Relaxed surfaces of PdRh3In4 (I4/mmm)

Miller indices refer to the conventional cell with roughly a = 6.2 Å, c = 6.9 Å. A slab's termination, or an adsorbate's site, needn't be the most stable one. Unless it was free, the lattice is the bulk crystal's, which may come from another functional.

A (101) slab (12 In, 3 Pd and 9 Rh atoms), relaxed in r2SCAN with the first 8 atoms held:
24
Lattice="5.5908 0 0 2.1359 5.1667 0 0 0 25.8937" pbc="T T F"
Pd 3.455 2.31 11.791
In 6.25 2.31 11.791
In 4.523 4.894 11.791
Rh 7.318 4.894 11.791
Rh 1.319 0.882 14.102
In 4.114 0.882 14.102
In 2.387 3.465 14.102
Rh 5.182 3.465 14.102
In 6.44 2.44 7.039
In 4.716 5.019 7.039
Pd 7.518 5.027 7.239
Rh 3.652 2.442 7.355
Rh 1.649 1.103 9.525
In 4.443 1.089 9.482
In 2.704 3.69 9.482
Rh 5.522 3.693 9.528
Rh 3.136 2.097 16.349
In 5.943 2.102 16.397
In 4.213 4.689 16.397
Pd 6.993 4.676 16.437
Rh 1.138 0.761 18.547
Rh 4.99 3.337 18.547
In 3.929 0.768 18.904
In 2.211 3.338 18.904

A (110) slab (12 In, 3 Pd and 9 Rh atoms), relaxed in r2SCAN with the first 8 atoms held:
24
Lattice="5.5908 0 0 -1.319 5.433 0 0 0 25.3274" pbc="T T F"
In 1.068 1.358 11.565
Rh 3.863 1.358 11.565
Rh 0.408 4.075 11.565
In 3.204 4.075 11.565
Pd 0 0 13.762
In 2.795 0 13.762
In -0.659 2.717 13.762
Rh 2.136 2.717 13.762
In 1.039 1.321 6.96
In 3.233 4.112 6.96
Rh 3.846 1.372 7.319
Rh 0.426 4.061 7.319
Rh 0 0 9.426
In 2.795 0 9.359
In -0.659 2.717 9.359
Pd 2.136 2.717 9.371
Rh 3.862 1.359 15.901
Rh 0.41 4.074 15.901
In 1.08 1.373 15.994
In 3.192 4.06 15.994
Rh 0 0 18.005
Pd 2.136 2.717 18.107
In 2.795 0 18.331
In -0.659 2.717 18.331

A (112) slab (16 In, 4 Pd and 12 Rh atoms), relaxed in r2SCAN:
32
Lattice="5.5908 0 0 0 8.79 0 0 0 25.2061" pbc="T T F"
In 1.932 6.525 7.249
Rh 4.747 6.575 7.608
In 3.847 0.117 8.441
In 3.815 4.238 8.393
Pd 1.1 8.737 8.623
Rh 1.076 4.465 8.762
In 0.128 2.184 9.734
Rh 2.912 2.193 9.946
In 0.093 6.621 10.016
Rh 2.921 6.62 10.011
Pd 4.709 4.353 11.227
In 1.912 0.029 11.254
Rh 4.713 0.051 11.285
In 1.923 4.398 11.273
Rh 0.874 2.216 12.601
In 3.677 2.206 12.589
Rh 0.947 6.611 12.605
In 3.735 6.601 12.617
In 5.488 0.003 13.933
Rh 2.698 4.446 13.921
In 5.5 4.423 13.952
Pd 2.703 8.748 13.979
In 1.728 2.226 15.19
Rh 4.491 2.225 15.195
Rh 4.5 6.588 15.26
In 1.693 6.579 15.473
Rh 0.745 0.07 16.444
Pd 0.721 4.342 16.583
In 3.565 4.512 16.766
In 3.597 8.633 16.813
Rh 2.665 2.18 17.598
In 5.479 2.13 17.957

A (213) slab (24 In, 6 Pd and 18 Rh atoms), relaxed in r2SCAN with the first 24 atoms held:
48
Lattice="5.5908 0 0 -2.1359 13.4619 0 0 0 25.8694" pbc="T T F"
Pd 1.319 1.096 10.718
In 4.114 1.096 10.718
In 0.251 7.827 10.718
Rh 3.046 7.827 10.718
In 0.251 3.523 11.604
Rh 3.046 3.523 11.604
Rh -0.817 10.254 11.604
In 1.978 10.254 11.604
Pd -0.817 5.949 12.491
In 1.978 5.949 12.491
In -1.885 12.68 12.491
Rh 0.91 12.68 12.491
In 1.978 1.645 13.378
Rh 4.774 1.645 13.378
Rh 0.91 8.375 13.378
In 3.706 8.375 13.378
Rh 0.91 4.071 14.265
In 3.706 4.071 14.265
In -0.157 10.802 14.265
Pd 2.638 10.802 14.265
In -0.157 6.497 15.152
Rh 2.638 6.497 15.152
Rh -1.225 13.228 15.152
In 1.57 13.228 15.152
In 1.908 11.771 7.258
Rh -0.868 11.776 7.574
In 0.349 0.789 7.906
Rh 3.176 0.662 8.294
In 2.212 3.145 8.78
In 3.942 9.589 8.854
Pd 1.178 9.767 9.027
Rh 5.016 3.033 9.135
In 4.013 5.517 9.637
In 0.147 12.149 9.917
Rh 2.961 12.142 9.927
Rh 1.239 5.392 9.987
Pd 2.718 2.192 15.968
Rh -1.154 8.892 15.951
In 1.664 8.88 15.954
In -0.068 2.098 16.174
Rh 4.522 4.579 16.737
Rh 0.66 11.252 16.744
In 1.736 4.495 17.046
In 3.494 11.516 17.061
Pd 0.735 6.937 17.682
In 3.563 6.851 17.915
Rh 2.652 9.32 18.29
In -0.12 9.415 18.592
